Relaxed crystal structures

TaVO4 (I41md), relaxed in PBE:
{"group": "I4_1md", "cell": {"a": 6.681, "c": 6.024}, "sites": [["V", "4a", 0, 0, 0], ["Ta", "4a", 0, 0, 0.5146], ["O", "8b", 0, 0.2966, -0.001], ["O", "8b", 0, 0.3018, 0.5073]]}

Ta2VO6 (P42/mnm), relaxed in PBE:
{"group": "P4_2/mnm", "cell": {"a": 4.812, "c": 9.086}, "sites": [["V", "2a", 0, 0, 0], ["Ta", "4e", 0, 0, 0.3297], ["O", "4f", 0.3092, 0.3092, 0], ["O", "8j", 0.2967, 0.2967, 0.3279]]}

V2WO6 (P42/mnm), relaxed in PBE:
{"group": "P4_2/mnm", "cell": {"a": 4.69, "c": 8.63}, "sites": [["W", "2a", 0, 0, 0], ["V", "4e", 0, 0, 0.3297], ["O", "4f", 0.2939, 0.2939, 0], ["O", "8j", 0.2949, 0.2949, 0.3361]]}

Ta2VO3 (P4/mmm), relaxed in PBE:
{"group": "P4/mmm", "cell": {"a": 4.171, "c": 4.114}, "sites": [["V", "1c", 0.5, 0.5, 0], ["Ta", "2e", 0, 0.5, 0.5], ["O", "2f", 0, 0.5, 0], ["O", "1b", 0, 0, 0.5]]}

Ta2VO3 (Imma), relaxed in PBE:
{"group": "Imma", "cell": {"a": 8.321, "b": 5.874, "c": 5.838}, "sites": [["V", "4a", 0, 0, 0], ["Ta", "4b", 0, 0, 0.5], ["Ta", "4d", 0.25, 0.25, 0.75], ["O", "4e", 0, 0.25, 0.2438], ["O", "8f", 0.2462, 0, 0]]}

Ta7V2O9 (P2/m), relaxed in PBE:
{"group": "P2/m", "cell": {"a": 5.916, "b": 4.173, "c": 9.367, "beta": 108.62}, "sites": [["V", "1b", 0, 0.5, 0], ["V", "1c", 0, 0, 0.5], ["Ta", "2n", 0.6738, 0.5, 0.3344], ["Ta", "1g", 0.5, 0, 0.5], ["Ta", "2m", 0.3325, 0, 0.1668], ["Ta", "2m", 0.8368, 0, 0.168], ["O", "1d", 0.5, 0, 0], ["O", "2m", 0.166, 0, 0.3349], ["O", "2n", 0.3324, 0.5, 0.1657], ["O", "2n", 0.8367, 0.5, 0.166], ["O", "1f", 0, 0.5, 0.5], ["O", "1h", 0.5, 0.5, 0.5]]}

Ta2O3 (R-3), no spin, relaxed in PBE:
{"group": "R-3", "cell": {"a": 8.113, "c": 14.632}, "sites": [["Ta", "18f", 0.2073, 0.1873, 0.0767], ["Ta", "6c", 0, 0, 0.2768], ["O", "18f", 0.4276, 0.1745, -0.0031], ["O", "18f", 0.7968, 0.8193, 0.1765]]}

Ta3VO6 (P-1), relaxed in PBE:
{"group": "P-1", "cell": {"a": 6.67, "b": 6.657, "c": 6.639, "alpha": 73.97, "beta": 74.29, "gamma": 73.11}, "sites": [["V", "2i", 0.2754, 0.0533, 0.8962], ["Ta", "2i", 0.8895, 0.2889, 0.055], ["Ta", "2i", 0.0574, 0.8871, 0.2846], ["Ta", "2i", 0.289, 0.2606, 0.2789], ["O", "2i", 0.4167, 0.7446, 0.8203], ["O", "2i", 0.8217, 0.4284, 0.7436], ["O", "2i", 0.7444, 0.8328, 0.4168], ["O", "2i", 0.9675, 0.1991, 0.3586], ["O", "2i", 0.3574, 0.968, 0.1966], ["O", "2i", 0.1988, 0.3514, 0.9748]]}

Ta7V2O9 (C2), relaxed in PBE:
{"group": "C2", "cell": {"a": 10.264, "b": 5.9, "c": 7.24, "beta": 90.17}, "sites": [["V", "4c", 0.0829, 0.75, 0.165], ["Ta", "4c", 0.0838, 0.2563, 0.1647], ["Ta", "4c", 0.8328, 0.0002, 0.1639], ["Ta", "4c", 0.2513, 0.2544, 0.5005], ["Ta", "2b", 0, 0.5086, 0.5], ["O", "2a", 0, 0.5065, 0], ["O", "4c", 0.2483, 0.7518, 0.0015], ["O", "4c", 0.1656, 1.0019, 0.3314], ["O", "4c", 0.9183, 0.7542, 0.3312], ["O", "4c", 0.9167, 0.2534, 0.3328]]}

NbVO4 (I41md), relaxed in PBE:
{"group": "I4_1md", "cell": {"a": 6.689, "c": 5.97}, "sites": [["V", "4a", 0, 0, 0], ["Nb", "4a", 0, 0, 0.514], ["O", "8b", 0, 0.2952, -0.0044], ["O", "8b", 0, 0.3014, 0.4972]]}
